Relaxed crystal structures

Sc2Fe12P7 (Pm), relaxed in r2SCAN:
{"group": "Pm", "cell": {"a": 8.958, "b": 3.53, "c": 9.165, "beta": 119.14}, "sites": [["Sc", "1a", 0, 0, 0], ["Sc", "1b", 0.3503, 0.5, 0.6725], ["Fe", "1a", 0.1078, 0, 0.3813], ["Fe", "1a", 0.3028, 0, 0.9009], ["Fe", "1a", 0.397, 0, 0.2189], ["Fe", "1a", 0.6226, 0, 0.7088], ["Fe", "1a", 0.7831, 0, 0.1738], ["Fe", "1a", 0.8426, 0, 0.6192], ["Fe", "1b", 0.0559, 0.5, 0.7646], ["Fe", "1b", 0.2388, 0.5, 0.2879], ["Fe", "1b", 0.5581, 0.5, 0.1293], ["Fe", "1b", 0.5849, 0.5, 0.4669], ["Fe", "1b", 0.7203, 0.5, 0.9478], ["Fe", "1b", 0.9071, 0.5, 0.4303], ["P", "1a", 0.0999, 0, 0.6279], ["P", "1a", 0.3959, 0, 0.469], ["P", "1a", 0.5597, 0, 0.9162], ["P", "1a", 0.6852, 0, 0.3465], ["P", "1b", 0.2539, 0.5, 0.038], ["P", "1b", 0.7905, 0.5, 0.7511], ["P", "1b", 0.9452, 0.5, 0.1983]]}

Sc2Ni12P7 (P-6), relaxed in r2SCAN:
{"group": "P-6", "cell": {"a": 8.92, "c": 3.575}, "sites": [["Sc", "1a", 0, 0, 0], ["Sc", "1d", "1/3", "2/3", 0.5], ["Ni", "3j", 0.102, 0.3965, 0], ["Ni", "3j", 0.3908, 0.2122, 0], ["Ni", "3k", 0.0498, 0.7676, 0.5], ["Ni", "3k", 0.5412, 0.1139, 0.5], ["P", "1e", "2/3", "1/3", 0], ["P", "3j", 0.0793, 0.6281, 0], ["P", "3k", 0.2557, 0.0399, 0.5]]}

Li2Ni12P7 (P-6), relaxed in r2SCAN:
{"group": "P-6", "cell": {"a": 8.932, "c": 3.516}, "sites": [["Li", "1a", 0, 0, 0], ["Li", "1d", "1/3", "2/3", 0.5], ["Ni", "3j", 0.1011, 0.3937, 0], ["Ni", "3j", 0.3896, 0.2151, 0], ["Ni", "3k", 0.0502, 0.7678, 0.5], ["Ni", "3k", 0.54, 0.1135, 0.5], ["P", "1e", "2/3", "1/3", 0], ["P", "3j", 0.0847, 0.6282, 0], ["P", "3k", 0.2537, 0.0402, 0.5]]}

Ni12Zn2P7 (R-3), relaxed in r2SCAN:
{"group": "R-3", "cell": {"a": 9.879, "c": 9.103}, "sites": [["Zn", "6c", 0, 0, 0.2584], ["Ni", "18f", 0.1449, 0.4291, 0.2504], ["Ni", "18f", 0.1475, 0.4285, 0.7526], ["P", "3a", 0, 0, 0], ["P", "18f", 0.132, 0.416, 0.0052]]}

Sn2Sb12P7 (P-3), relaxed in r2SCAN:
{"group": "P-3", "cell": {"a": 8.525, "c": 19.884}, "sites": [["Sn", "1b", 0, 0, 0.5], ["Sn", "3f", 0.5, 0, 0.5], ["Sb", "2d", "1/3", "2/3", 0.5861], ["Sb", "6g", 0.8334, 0.6669, 0.586], ["Sb", "2d", "1/3", "2/3", 0.3068], ["Sb", "6g", 0.1672, 0.3333, 0.6943], ["Sb", "2c", 0, 0, 0.7746], ["Sb", "6g", 0.5, 0.0017, 0.7742], ["P", "2d", "1/3", "2/3", 0.0344], ["P", "6g", 0.4778, 0.0984, 0.0295], ["P", "6g", 0.1897, 0.2373, 0.0314]]}

Sn2Sb12P7 (P-3), relaxed in r2SCAN:
{"group": "P-3", "cell": {"a": 10.742, "c": 5.591}, "sites": [["Sn", "2d", "1/3", "2/3", 0.5442], ["Sb", "6g", 0.1266, 0.4358, -0.0794], ["Sb", "6g", 0.202, 0.2322, 0.7109], ["P", "1a", 0, 0, 0], ["P", "6g", 0.4499, 0.0572, 0.5825]]}

Sn2Sb12P7 (P-3), relaxed in PBEsol:
{"group": "P-3", "cell": {"a": 10.829, "c": 5.022}, "sites": [["Sn", "2d", "1/3", "2/3", 0.4903], ["Sb", "6g", 0.16, 0.4567, -0.0439], ["Sb", "6g", 0.2065, 0.2369, 0.6942], ["P", "1a", 0, 0, 0], ["P", "6g", 0.4538, 0.0502, 0.6271]]}

Sn2As12P7 (P-3), relaxed in r2SCAN:
{"group": "P-3", "cell": {"a": 9.716, "c": 11.54}, "sites": [["Sn", "2c", 0, 0, 0.2313], ["Sn", "2d", "1/3", "2/3", 0.4254], ["As", "6g", 0.1371, 0.4286, 0.2123], ["As", "6g", 0.8476, 0.5669, 0.2109], ["As", "6g", 0.5303, 0.9059, 0.0986], ["As", "6g", 0.2028, 0.2375, 0.4442], ["P", "2d", "2/3", "1/3", 0.1057], ["P", "6g", 0.8018, 0.7511, 0.11], ["P", "6g", 0.4729, 0.0836, 0.4545]]}

Sn12As2P7 (P-3m1), relaxed in r2SCAN:
{"group": "P-3m1", "cell": {"a": 4.013, "c": 35.789}, "sites": [["Sn", "2c", 0, 0, 0.1321], ["Sn", "2d", "1/3", "2/3", 0.8022], ["Sn", "2d", "1/3", "2/3", 0.5328], ["Sn", "2c", 0, 0, 0.2865], ["Sn", "2d", "1/3", "2/3", 0.957], ["Sn", "2d", "1/3", "2/3", 0.3783], ["As", "2d", "1/3", "2/3", 0.6674], ["P", "1a", 0, 0, 0], ["P", "2c", 0, 0, 0.4298], ["P", "2d", "1/3", "2/3", 0.095], ["P", "2d", "1/3", "2/3", 0.2354]]}

Sn12As2P7 (P3m1), relaxed in r2SCAN:
{"group": "P3m1", "cell": {"a": 3.981, "c": 35.984}, "sites": [["Sn", "1a", 0, 0, 0], ["P", "1c", "2/3", "1/3", 0.037], ["Sn", "1b", "1/3", "2/3", 0.0906], ["P", "1a", 0, 0, 0.1315], ["Sn", "1c", "2/3", "1/3", 0.1784], ["As", "1b", "1/3", "2/3", 0.2257], ["Sn", "1a", 0, 0, 0.2721], ["As", "1c", "2/3", "1/3", 0.3202], ["Sn", "1b", "1/3", "2/3", 0.366], ["P", "1a", 0, 0, 0.4139], ["Sn", "1c", "2/3", "1/3", 0.4543], ["P", "1b", "1/3", "2/3", 0.5076], ["Sn", "1a", 0, 0, 0.5449], ["Sn", "1c", "2/3", "1/3", 0.6083], ["P", "1b", "1/3", "2/3", 0.6529], ["Sn", "1a", 0, 0, 0.6953], ["Sn", "1c", "2/3", "1/3", 0.7597], ["P", "1b", "1/3", "2/3", 0.7986], ["Sn", "1a", 0, 0, 0.8481], ["P", "1c", "2/3", "1/3", 0.8944], ["Sn", "1b", "1/3", "2/3", 0.9351]]}
